Relaxed crystal structures

WCoSi (Cmcm), relaxed in r2SCAN+rVV10:
{"group": "Cmcm", "cell": {"a": 4.693, "b": 8.014, "c": 7.595}, "sites": [["W", "8f", 0, 0.3313, 0.0654], ["Co", "8g", 0.2511, 0.0752, 0.25], ["Si", "4a", 0, 0, 0], ["Si", "4c", 0, 0.8145, 0.25]]}

WCoSi (Pnma), relaxed in r2SCAN+rVV10:
{"group": "Pnma", "cell": {"a": 6.018, "b": 3.569, "c": 6.857}, "sites": [["W", "4c", 0.025, 0.25, 0.1679], ["Co", "4c", 0.1469, 0.25, 0.5617], ["Si", "4c", 0.779, 0.25, 0.6245]]}

CoAlSi (F-43m), relaxed in r2SCAN+rVV10:
{"group": "F-43m", "cell": {"a": 5.445}, "sites": [["Al", "4b", 0.5, 0.5, 0.5], ["Co", "4c", 0.25, 0.25, 0.25], ["Si", "4a", 0, 0, 0]]}

WCoSi (F-43m), relaxed in r2SCAN+rVV10:
{"group": "F-43m", "cell": {"a": 5.512}, "sites": [["W", "4b", 0.5, 0.5, 0.5], ["Co", "4c", 0.25, 0.25, 0.25], ["Si", "4a", 0, 0, 0]]}

WCoB (P-62m), relaxed in r2SCAN+rVV10:
{"group": "P-62m", "cell": {"a": 5.714, "c": 3.226}, "sites": [["W", "3g", 0.5866, 0, 0.5], ["Co", "3f", 0.2439, 0, 0], ["B", "2c", "1/3", "2/3", 0], ["B", "1b", 0, 0, 0.5]]}

CoAsTe (Pmn21), relaxed in r2SCAN+rVV10:
{"group": "Pmn2_1", "cell": {"a": 3.709, "b": 4.941, "c": 5.963}, "sites": [["Co", "2a", 0, 0.7681, 0], ["As", "2a", 0, 0.9725, 0.3596], ["Te", "2a", 0, 0.5399, 0.6266]]}

MgCoB (P4/nmm), relaxed in r2SCAN+rVV10:
{"group": "P4/nmm", "origin": 2, "cell": {"a": 3.496, "c": 5.62}, "sites": [["Mg", "2c", 0.25, 0.25, 0.3423], ["Co", "2a", 0.75, 0.25, 0], ["B", "2c", 0.25, 0.25, 0.8245]]}

CoAlB (P4/nmm), relaxed in r2SCAN:
{"group": "P4/nmm", "origin": 2, "cell": {"a": 3.417, "c": 5.209}, "sites": [["Al", "2c", 0.25, 0.25, 0.3376], ["Co", "2a", 0.75, 0.25, 0], ["B", "2c", 0.25, 0.25, 0.7707]]}

CoSbTe (Pmn21), relaxed in r2SCAN+rVV10:
{"group": "Pmn2_1", "cell": {"a": 3.833, "b": 5.222, "c": 6.192}, "sites": [["Co", "2a", 0, 0.7479, 0], ["Sb", "2a", 0, 0.9768, 0.3587], ["Te", "2a", 0, 0.5327, 0.635]]}
